Relaxed crystal structures

Cs2NaErF6 (Fm-3m), relaxed in r2SCAN0:
{"group": "Fm-3m", "cell": {"a": 8.955}, "sites": [["Cs", "8c", 0.25, 0.25, 0.25], ["Na", "4a", 0, 0, 0], ["Er", "4b", 0.5, 0.5, 0.5], ["F", "24e", 0.261, 0, 0]]}

Cs2NaYF6 (Fm-3m), relaxed in r2SCAN0:
{"group": "Fm-3m", "cell": {"a": 8.996}, "sites": [["Cs", "8c", 0.25, 0.25, 0.25], ["Na", "4a", 0, 0, 0], ["Y", "4b", 0.5, 0.5, 0.5], ["F", "24e", 0.2592, 0, 0]]}

Cs2NaAlF6 (Fm-3m), relaxed in r2SCAN0:
{"group": "Fm-3m", "cell": {"a": 8.555}, "sites": [["Cs", "8c", 0.25, 0.25, 0.25], ["Na", "4a", 0, 0, 0], ["Al", "4b", 0.5, 0.5, 0.5], ["F", "24e", 0.2869, 0, 0]]}

Cs2LiAlF6 (Fm-3m), relaxed in r2SCAN0:
{"group": "Fm-3m", "cell": {"a": 8.444}, "sites": [["Cs", "8c", 0.25, 0.25, 0.25], ["Li", "4a", 0, 0, 0], ["Al", "4b", 0.5, 0.5, 0.5], ["F", "24e", 0.2834, 0, 0]]}

Cs2LiLuF6 (Fm-3m), relaxed in r2SCAN0:
{"group": "Fm-3m", "cell": {"a": 8.724}, "sites": [["Cs", "8c", 0.25, 0.25, 0.25], ["Li", "4a", 0, 0, 0], ["Lu", "4b", 0.5, 0.5, 0.5], ["F", "24e", 0.2545, 0, 0]]}

Cs2CaMgF6 (Fm-3m), relaxed in r2SCAN0:
{"group": "Fm-3m", "cell": {"a": 8.636}, "sites": [["Cs", "8c", 0.25, 0.25, 0.25], ["Mg", "4a", 0, 0, 0], ["Ca", "4b", 0.5, 0.5, 0.5], ["F", "24e", 0.2351, 0, 0]]}

Cs2LiYF6 (Fm-3m), relaxed in r2SCAN0:
{"group": "Fm-3m", "cell": {"a": 8.767}, "sites": [["Cs", "8c", 0.25, 0.25, 0.25], ["Li", "4a", 0, 0, 0], ["Y", "4b", 0.5, 0.5, 0.5], ["F", "24e", 0.2517, 0, 0]]}

Cs2NaScF6 (Fm-3m), relaxed in r2SCAN0:
{"group": "Fm-3m", "cell": {"a": 8.789}, "sites": [["Cs", "8c", 0.25, 0.25, 0.25], ["Na", "4a", 0, 0, 0], ["Sc", "4b", 0.5, 0.5, 0.5], ["F", "24e", 0.2699, 0, 0]]}

Cs2CaBeF6 (Fm-3m), relaxed in r2SCAN0:
{"group": "Fm-3m", "cell": {"a": 8.352}, "sites": [["Cs", "8c", 0.25, 0.25, 0.25], ["Be", "4a", 0, 0, 0], ["Ca", "4b", 0.5, 0.5, 0.5], ["F", "24e", 0.2198, 0, 0]]}

Cs2LiLaF6 (Fm-3m), relaxed in r2SCAN0:
{"group": "Fm-3m", "cell": {"a": 8.947}, "sites": [["Cs", "8c", 0.25, 0.25, 0.25], ["Li", "4a", 0, 0, 0], ["La", "4b", 0.5, 0.5, 0.5], ["F", "24e", 0.2407, 0, 0]]}

Cs2KYF6 (Fm-3m), relaxed in r2SCAN0:
{"group": "Fm-3m", "cell": {"a": 9.404}, "sites": [["Cs", "8c", 0.25, 0.25, 0.25], ["K", "4a", 0, 0, 0], ["Y", "4b", 0.5, 0.5, 0.5], ["F", "24e", 0.2706, 0, 0]]}
